Relaxed surfaces of BeCdS2 (Pna21)

Miller indices refer to the conventional cell with roughly a = 6.5 Å, b = 7.5 Å, c = 6.2 Å. A slab's termination, or an adsorbate's site, needn't be the most stable one. Unless it was free, the lattice is the bulk crystal's, which may come from another functional.

A (010) slab (8 Be, 8 Cd and 16 S atoms), relaxed in r2SCAN:
32
Lattice="6.1966 0 0 0 6.4431 0 0 0 28.2309" pbc="T T F"
S 5.692 5.776 7.112
S 2.061 3.466 7.563
Cd 3.331 5.558 7.757
Be 0.154 4.044 7.872
S 5.172 2.897 9.1
Cd 6.193 0.58 9.241
Be 3.007 2.772 9.29
S 2.509 0.708 9.558
S 2.485 3.936 11.017
Cd 6.154 3.787 11.295
Be 3.067 5.993 11.253
S 5.192 6.125 11.438
S 2.083 0.321 12.943
Be 6.161 0.442 13.149
Cd 3.064 2.646 13.129
S 5.586 2.489 13.396
S 5.586 5.711 14.835
Be 6.161 3.663 15.082
Cd 3.064 5.868 15.102
S 2.083 3.542 15.288
S 5.192 2.904 16.793
Cd 6.154 0.565 16.936
Be 3.067 2.771 16.978
S 2.485 0.714 17.214
S 2.509 3.929 18.673
Be 3.007 5.994 18.941
Cd 6.193 3.802 18.989
S 5.172 6.119 19.131
Be 0.154 0.822 20.359
Cd 3.331 2.336 20.474
S 2.061 0.244 20.668
S 5.692 2.554 21.119

A (010) slab (8 Be, 8 Cd and 16 S atoms), relaxed in r2SCAN:
32
Lattice="6.1966 0 0 0 6.4431 0 0 0 28.2249" pbc="T T F"
S 2.07 0.266 7.114
S 5.705 2.584 7.529
Cd 3.291 2.294 7.743
Be 0.272 0.725 7.853
S 5.583 5.756 9.082
Be 6.166 3.669 9.261
Cd 3.031 5.854 9.286
S 2.084 3.545 9.567
S 5.173 2.912 10.996
Cd 6.145 0.583 11.242
Be 3.055 2.766 11.267
S 2.485 0.705 11.45
S 2.485 3.933 12.946
Be 3.048 5.986 13.142
Cd 6.155 3.796 13.158
S 5.164 6.117 13.385
S 2.066 0.326 14.84
Be 6.147 0.457 15.083
Cd 3.056 2.647 15.067
S 5.584 2.51 15.279
S 5.583 5.738 16.775
Be 6.154 3.677 16.958
Cd 3.047 5.86 16.982
S 2.075 3.531 17.229
S 5.182 2.899 18.658
Cd 6.129 0.589 18.939
Be 3.067 2.774 18.964
S 2.484 0.687 19.143
Be 3.37 5.718 20.372
Cd 0.192 4.149 20.481
S 2.606 3.859 20.696
S 5.169 6.177 21.111

A (100) slab (8 Be, 8 Cd and 16 S atoms), relaxed in r2SCAN:
32
Lattice="6.1966 0 0 0 7.658 0 0 0 25.4783" pbc="T T F"
S 5.725 6.494 7.116
S 5.201 3.115 7.457
Cd 3.381 6.655 7.716
Be 3.307 2.946 7.986
S 2.1 4.571 8.205
Be 6.108 4.812 8.293
Cd 6.125 0.976 8.362
S 2.484 1.182 8.639
S 5.578 4.994 10.401
Cd 3.051 4.755 10.615
Be 3.066 0.943 10.705
S 5.175 0.721 10.77
S 2.066 6.912 11.466
Be 6.136 6.684 11.559
Cd 6.139 2.874 11.671
S 2.471 2.629 11.858
S 5.569 6.458 13.62
Cd 3.041 6.703 13.807
Be 3.038 2.855 13.92
S 5.164 3.083 14.012
S 2.077 4.55 14.709
Be 6.164 4.772 14.773
Cd 6.149 0.926 14.863
S 2.48 1.165 15.078
S 5.582 5.011 16.839
Cd 3.026 4.805 17.117
Be 3.009 0.983 17.185
S 5.198 0.742 17.273
Be 0.209 6.775 17.493
Cd 0.283 2.826 17.762
S 2.102 6.944 18.021
S 2.627 2.665 18.363

A (110) slab (12 Be, 12 Cd and 24 S atoms), relaxed in r2SCAN with the first 20 atoms held:
48
Lattice="6.1966 0 0 0 10.0079 0 0 0 28.7212" pbc="T T F"
Be 3.095 8.74 11.425
S 5.211 8.651 11.671
Be 6.193 4.321 12.12
S 2.113 4.064 12.166
S 5.211 2.521 12.618
Be 3.095 2.263 12.664
S 2.113 7.942 13.113
Be 6.193 7.852 13.359
S 5.623 5.809 13.548
Cd 3.099 5.713 13.816
S 2.525 1.728 14.645
Cd 0.001 1.447 14.694
Cd 3.099 9.285 15.02
S 5.623 9.004 15.07
Cd 0.001 5.02 15.898
S 2.525 4.923 16.167
Be 3.095 2.88 16.355
S 5.211 2.791 16.601
S 2.113 8.212 17.097
Be 6.193 8.469 17.05
S 2.099 9.899 7.169
S 5.189 8.343 7.617
Be 0.175 9.965 7.742
S 2.093 3.847 8.063
Be 3.243 8.567 8.119
Cd 3.026 1.632 8.732
S 5.605 1.655 8.657
Be 0.329 3.484 8.861
Cd 6.173 7.318 9.68
S 2.524 7.561 9.755
Cd 3.073 5.05 10.005
S 5.624 4.847 10.124
Cd 0.03 0.848 11.042
S 2.55 0.791 11.188
Be 3.105 6.427 17.574
S 5.229 6.65 17.586
S 2.122 2.092 18.06
Be 6.184 2.044 18.342
S 5.636 9.971 18.467
Cd 3.115 9.866 18.767
Cd 3.413 3.579 19.578
S 2.502 5.911 19.583
Cd 6.151 5.5 19.763
S 5.724 3.04 20.111
Cd 0.222 8.818 20.582
Be 3.408 7.333 20.818
S 2.603 9.149 21.118
S 5.201 6.945 21.597

A (320) slab (24 Be, 24 Cd and 48 S atoms), relaxed in r2SCAN:
96
Lattice="6.1966 0 0 0 26.3411 0 0 0 24.3345" pbc="T T F"
S 2.025 25.827 7.107
S 5.632 23.594 7.184
S 2.035 5.692 7.323
S 5.669 16.637 7.344
S 5.125 4.077 7.446
S 2.581 19.588 7.455
S 5.154 10.178 7.641
S 2.595 12.561 7.642
Cd 3.337 17.248 7.798
Cd 3.246 23.793 7.757
Be 0.224 25.33 7.828
Be 0.101 5.653 7.902
Cd 0.177 12.285 7.892
Cd 0.274 18.891 7.901
Be 3.185 4.204 8.002
Be 3.257 10.704 8.04
S 2.071 9.363 9.028
S 5.588 7.131 9.148
Cd 3.018 0.465 9.187
Cd 3.043 7.032 9.192
Be 6.122 9.21 9.217
S 2.115 15.573 9.228
Be 6.172 15.819 9.198
S 5.567 0.176 9.311
Cd 6.121 2.675 9.263
Be 3.088 13.687 9.345
S 5.216 13.937 9.396
Be 3.049 20.254 9.382
Cd 6.153 22.46 9.361
S 2.464 2.941 9.453
S 5.181 20.138 9.66
S 2.48 22.3 9.654
S 5.584 16.997 10.945
S 2.074 19.157 10.935
S 5.575 10.033 11.146
S 2.07 25.377 11.122
Cd 3.045 10.305 11.209
S 2.495 12.804 11.239
Cd 3.053 16.823 11.233
Be 6.146 19.045 11.2
Be 6.147 25.645 11.198
Be 3.061 3.772 11.345
Cd 6.172 5.925 11.337
Cd 6.158 12.518 11.3
Be 3.041 23.508 11.338
S 5.161 23.776 11.316
S 2.508 5.828 11.45
S 5.185 3.597 11.469
S 5.606 0.476 12.885
S 2.087 2.707 12.865
Cd 3.073 0.379 12.997
Be 6.159 2.532 12.99
S 2.063 8.869 13.019
Be 6.139 9.137 12.997
Cd 3.06 20.127 13.034
Be 3.048 7 13.137
Be 3.047 13.6 13.135
Cd 6.151 15.823 13.102
S 5.593 19.842 13.095
Cd 6.144 22.34 13.126
S 5.169 7.268 13.212
S 2.476 22.613 13.189
S 5.172 13.488 13.399
S 2.486 15.648 13.39
S 5.578 10.345 14.68
S 2.083 12.507 14.675
S 5.562 3.363 14.881
S 2.118 18.708 14.938
S 2.468 6.128 15.023
Cd 3.055 10.185 14.974
Be 6.147 12.391 14.953
Be 6.186 18.959 14.989
Cd 3.023 3.629 15.071
Cd 6.117 5.839 15.147
Be 3.074 16.826 15.136
S 5.213 17.073 15.107
Be 3.023 23.435 15.118
Cd 6.141 25.613 15.142
S 2.49 25.514 15.187
S 5.169 23.282 15.307
Be 0.087 2.1 16.332
Be 0.159 21.942 16.294
Be 3.2 0.651 16.433
Cd 3.372 13.754 16.434
Cd 3.275 20.36 16.443
Be 3.323 7.316 16.506
Cd 0.238 15.398 16.537
Cd 0.148 8.853 16.577
S 5.693 20.084 16.692
S 2.056 22.467 16.693
S 2.027 2.227 16.889
S 5.679 13.057 16.879
S 5.133 0.612 17.012
S 2.57 16.008 16.991
S 5.124 6.818 17.227
S 2.534 9.051 17.15

A (210) slab (16 Be, 16 Cd and 32 S atoms), relaxed in r2SCAN with the first 23 atoms held:
64
Lattice="6.1966 0 0 0 16.616 0 0 0 26.0947" pbc="T T F"
S 2.113 1.946 10.946
Cd 3.099 16.225 10.955
Be 6.193 1.788 11.154
Be 3.095 6.214 11.801
S 5.211 6.473 11.833
S 2.113 8.081 11.86
Be 6.193 8.34 11.892
Be 3.095 12.766 12.539
S 5.211 12.608 12.748
Cd 0.001 14.945 12.738
S 2.525 14.774 12.966
S 5.623 2.38 13.129
Cd 3.099 2.663 13.165
Cd 0.001 4.832 13.497
S 2.525 5.115 13.534
S 5.623 9.338 13.697
Cd 3.099 9.166 13.925
S 2.113 11.503 13.915
Be 6.193 11.345 14.123
S 2.113 1.022 14.829
Be 3.095 15.771 14.77
S 5.211 16.031 14.803
Be 6.193 1.281 14.862
S 5.713 16.419 7.092
S 2.62 2.732 7.526
Cd 3.392 0.377 7.604
S 5.69 6.786 7.713
Cd 0.316 1.978 7.887
S 2.083 9.015 7.909
Cd 3.304 6.916 8.294
Be 0.276 8.44 8.552
S 5.217 13.472 8.718
S 2.136 15.146 8.81
Be 6.139 15.343 8.835
Be 3.314 13.554 9.261
Be 3.093 3.195 9.51
Cd 0.006 5.392 9.738
S 5.227 3.05 9.761
S 2.531 5.205 9.994
Cd 3.063 9.725 10.107
S 5.621 9.456 10.158
Cd 6.159 11.965 10.452
S 2.518 12.192 10.572
S 5.629 16.379 10.711
Be 3.061 5.664 15.555
S 5.202 5.549 15.739
Cd 6.166 7.895 15.796
S 2.511 7.723 15.922
S 5.601 11.946 16.075
Cd 3.049 12.18 16.212
Cd 6.16 14.389 16.545
S 2.519 14.671 16.511
Be 0.203 4.155 16.588
S 5.609 2.274 16.669
Cd 3.043 2.229 16.924
S 2.103 4.53 17.007
Be 3.239 9.071 17.3
Be 0.129 10.524 17.366
S 5.178 8.962 17.851
S 2.076 10.602 17.903
Be 3.396 15.703 18.094
Cd 0.262 0.552 18.366
S 5.192 15.107 18.746
S 2.632 0.747 18.926

A (120) slab (16 Be, 16 Cd and 32 S atoms), relaxed in r2SCAN:
64
Lattice="6.1966 0 0 0 14.99 0 0 0 25.951" pbc="T T F"
S 2.083 14.892 7.088
S 2.612 4.032 7.274
S 2.086 10.875 7.465
S 2.628 7.493 7.65
Cd 0.314 3.7 7.954
Cd 0.244 7.546 7.952
Be 0.21 11.18 7.999
Be 0.329 14.818 7.958
Cd 3.03 1.809 8.398
Cd 2.999 12.986 8.429
S 5.585 13.029 8.362
S 5.179 9.624 8.485
Be 3.033 5.638 8.551
Be 2.991 9.353 8.562
S 5.571 1.501 8.709
S 5.188 5.599 8.884
S 2.071 5.44 10.471
S 2.467 9.528 10.66
S 2.086 1.466 10.818
Be 6.167 1.685 10.777
Be 6.158 5.432 10.772
Cd 6.142 9.288 10.87
Cd 6.163 13.056 10.888
S 2.493 13.047 11.006
S 5.587 3.565 11.613
S 5.163 0.169 11.828
Cd 3.053 3.557 11.847
Cd 3.042 7.343 11.803
Be 3.017 11.188 11.879
Be 3.039 14.917 11.892
S 5.565 7.084 11.994
S 5.134 11.165 12.203
S 2.035 10.99 13.748
S 2.467 0.081 13.957
Cd 6.152 3.609 14.104
S 2.065 6.997 14.123
Be 6.137 7.239 14.059
Be 6.116 10.967 14.072
Cd 6.14 14.812 14.148
S 2.489 3.601 14.338
S 5.591 9.108 14.945
S 5.184 5.7 15.133
Cd 3.065 9.1 15.063
Cd 3.043 12.868 15.081
Be 3.06 1.733 15.179
Be 3.069 5.48 15.174
S 5.565 12.627 15.291
S 5.169 1.725 15.48
S 2.089 1.567 17.067
S 2.473 5.665 17.242
Be 6.132 1.528 17.4
Be 6.089 12.802 17.389
Cd 6.097 9.169 17.522
S 2.081 12.531 17.466
Cd 6.128 5.356 17.553
S 2.486 9.126 17.589
Cd 3.412 3.465 17.997
Be 3.427 7.337 17.993
Be 3.309 10.976 17.952
Cd 3.342 14.609 17.999
S 5.727 14.662 18.301
S 5.184 11.28 18.486
S 5.711 3.134 18.677
S 5.181 7.264 18.863

A (110) slab (24 Be, 24 Cd and 48 S atoms), relaxed in r2SCAN:
96
Lattice="6.1966 0 0 0 20.0158 0 0 0 29.7143" pbc="T T F"
S 2.071 19.922 7.173
S 5.157 18.356 7.607
Be 0.15 19.974 7.752
S 2.069 3.85 8.078
S 2.047 13.757 8.101
Be 3.215 18.588 8.118
S 5.654 11.568 8.589
Cd 3.002 1.643 8.747
S 5.582 1.645 8.686
Be 0.318 3.468 8.88
Be 0.245 13.394 8.894
Cd 3.266 11.869 9.105
S 2.605 7.676 9.612
Cd 6.14 17.289 9.647
S 2.483 17.587 9.755
Cd 3.032 5.201 9.95
Cd 3.032 15.101 9.971
S 5.573 4.811 10.139
Cd 0.295 7.148 10.148
S 5.584 14.841 10.13
Cd 6.173 10.862 10.943
Cd 6.179 0.815 11.073
S 2.515 0.782 11.192
S 2.5 10.76 11.247
Be 3.057 8.679 11.376
Be 3.06 18.751 11.454
S 5.191 8.629 11.662
S 5.183 18.597 11.654
S 2.098 4.078 12.115
S 2.089 14.074 12.141
Be 6.162 14.325 12.136
Be 6.178 4.298 12.154
Be 3.054 2.266 12.633
S 5.181 2.514 12.638
S 5.182 12.519 12.615
Be 3.061 12.265 12.662
S 2.086 7.941 13.118
S 2.078 17.953 13.13
Be 6.167 7.853 13.379
Be 6.159 17.844 13.364
S 5.601 5.801 13.557
S 5.6 15.803 13.565
Cd 3.068 5.702 13.788
Cd 3.073 15.716 13.791
S 2.488 1.744 14.633
S 2.489 11.737 14.645
Cd 6.171 1.426 14.708
Cd 6.162 11.454 14.689
Cd 3.063 9.286 15.025
Cd 3.073 19.314 15.006
S 5.587 9.003 15.07
S 5.586 18.997 15.081
Cd 6.171 5.024 15.924
Cd 6.167 15.039 15.927
S 2.501 4.937 16.15
S 2.502 14.939 16.157
Be 3.069 12.888 16.335
Be 3.06 2.897 16.351
S 5.177 2.787 16.584
S 5.184 12.8 16.596
S 2.083 8.222 17.099
Be 6.159 8.476 17.052
S 2.083 18.226 17.076
Be 6.152 18.474 17.081
Be 3.063 6.415 17.579
S 5.187 6.667 17.574
Be 3.079 16.443 17.561
S 5.196 16.663 17.599
S 2.085 2.143 18.06
S 2.093 12.112 18.052
Be 6.159 1.989 18.26
Be 6.156 12.062 18.338
S 5.598 9.981 18.467
S 5.613 19.958 18.522
Cd 3.081 19.926 18.642
Cd 3.074 9.878 18.771
S 2.485 5.9 19.584
Cd 3.393 13.593 19.567
S 2.474 15.929 19.575
Cd 6.131 5.64 19.744
Cd 6.131 15.539 19.764
S 5.582 3.154 19.959
Cd 3.041 3.451 20.067
S 5.704 13.064 20.102
Cd 0.168 8.872 20.609
Be 3.343 7.346 20.821
Be 3.416 17.272 20.834
S 2.484 19.095 21.029
Cd 6.1 19.097 20.968
S 2.556 9.172 21.125
Be 0.116 2.152 21.597
S 5.145 6.984 21.613
S 5.167 16.891 21.636
Be 3.248 0.766 21.962
S 2.059 2.385 22.107
S 5.17 0.819 22.542

A (210) slab (32 Be, 32 Cd and 64 S atoms), relaxed in r2SCAN:
128
Lattice="6.1966 0 0 0 33.232 0 0 0 26.3495" pbc="T T F"
S 5.153 30.109 7.122
S 2.054 31.737 7.166
Be 3.214 30.185 7.661
Be 0.12 31.629 7.737
S 5.165 2.941 7.979
S 5.136 19.522 8.02
S 2.607 5.305 8.248
S 2.562 21.868 8.297
Be 3.266 3.414 8.438
S 5.689 9.406 8.423
S 5.679 26.005 8.405
Cd 0.189 5.007 8.465
Be 3.24 19.98 8.469
Cd 0.138 21.59 8.506
Cd 6.101 28.447 8.76
Cd 3.354 9.95 8.941
S 2.6 12.315 8.87
Cd 3.332 26.395 8.908
S 2.453 28.761 8.934
S 5.66 16.314 9.019
S 5.594 32.977 9.12
Cd 0.287 11.584 9.241
Cd 3.049 32.863 9.176
S 2.081 1.968 9.267
S 2.051 18.515 9.274
Be 6.132 1.801 9.434
Be 6.061 18.31 9.465
Cd 3.301 16.381 9.631
Be 3.101 6.233 10.067
S 5.229 6.481 10.143
Be 3.06 22.812 10.103
S 2.13 8.12 10.166
Be 6.188 8.374 10.167
S 5.183 23.093 10.16
S 2.075 24.694 10.202
Be 6.144 25.003 10.169
Be 3.073 12.749 10.86
Be 3.044 29.385 10.915
S 5.204 12.631 11.129
Cd 6.168 15.002 11.067
S 5.163 29.204 11.064
Cd 6.156 31.527 11.149
S 2.49 31.405 11.277
S 5.581 2.402 11.443
S 2.485 14.751 11.361
Cd 3.049 2.655 11.546
S 5.552 19.002 11.491
Cd 3.016 19.293 11.556
S 2.509 5.137 11.848
Cd 6.171 4.855 11.875
Cd 6.124 21.462 11.89
S 2.464 21.745 11.895
S 5.599 9.343 12.037
S 5.555 25.953 12.029
Cd 3.067 9.128 12.306
S 2.091 11.485 12.276
Cd 3.029 25.752 12.317
S 2.049 28.103 12.261
Be 6.159 11.352 12.523
Be 6.12 27.96 12.463
Be 3.023 32.373 13.108
S 2.057 1.018 13.173
Be 6.145 1.303 13.178
Be 3.046 15.749 13.171
S 5.156 16.035 13.176
S 2.047 17.62 13.186
Be 6.121 17.911 13.241
S 5.145 32.665 13.164
Be 3.061 5.701 13.826
Be 3.022 22.325 13.887
Cd 6.166 7.924 14.044
Cd 6.127 24.533 14.032
S 5.189 5.568 14.074
S 5.148 22.181 14.089
S 2.5 7.71 14.312
S 2.457 24.332 14.321
S 5.607 11.916 14.501
Cd 3.073 12.197 14.475
S 5.563 28.54 14.455
Cd 3.025 28.823 14.46
Cd 6.148 14.397 14.803
Cd 6.114 30.991 14.793
S 2.482 14.651 14.906
S 2.454 31.283 14.859
S 5.584 2.302 14.988
S 5.588 18.88 15.072
S 2.105 4.422 15.22
Cd 3.057 18.758 15.201
Cd 3.07 2.05 15.282
S 2.065 21.081 15.286
Be 6.143 20.899 15.435
Be 6.171 4.303 15.49
S 5.173 25.59 16.148
Be 3.09 8.679 16.183
S 5.228 8.932 16.183
S 2.131 10.572 16.207
Be 3.045 25.281 16.181
S 2.085 27.191 16.189
Be 6.159 27.472 16.246
Be 0.002 10.819 16.283
Cd 0.203 0.671 16.718
Be 3.034 15.252 16.916
Be 2.963 31.975 16.885
Cd 3.386 5.468 17.109
S 5.179 15.084 17.082
S 5.15 31.769 17.075
S 2.496 17.308 17.23
Cd 6.147 17.421 17.173
S 2.562 0.738 17.33
Cd 0.255 7.102 17.409
S 5.552 21.524 17.416
Cd 0.234 23.89 17.442
S 5.699 4.738 17.479
Cd 3.002 21.838 17.589
Cd 3.237 28.694 17.844
S 2.59 7.647 17.927
Cd 3.287 12.046 17.885
Be 0.168 13.638 17.912
S 2.581 24.279 17.945
Be 0.142 30.304 17.88
S 5.706 11.747 18.101
S 5.66 28.417 18.052
S 2.037 30.763 18.329
S 2.067 14.112 18.371
Be 3.218 18.656 18.612
Be 0.116 20.1 18.689
S 5.152 18.548 19.184
S 2.055 20.175 19.228
